Relaxed crystal structures

NiSnO3 (R-3), relaxed in r2SCAN:
{"group": "R-3", "cell": {"a": 5.251, "c": 13.935}, "sites": [["Ni", "6c", 0, 0, 0.1475], ["Sn", "6c", 0, 0, 0.3541], ["O", "18f", 0.0012, 0.3008, 0.2506]]}

FeAlO3 (R-3), relaxed in r2SCAN:
{"group": "R-3", "cell": {"a": 4.906, "c": 13.472}, "sites": [["Fe", "6c", 0, 0, 0.1391], ["Al", "6c", 0, 0, 0.347], ["O", "18f", 0.0144, 0.3133, 0.2544]]}
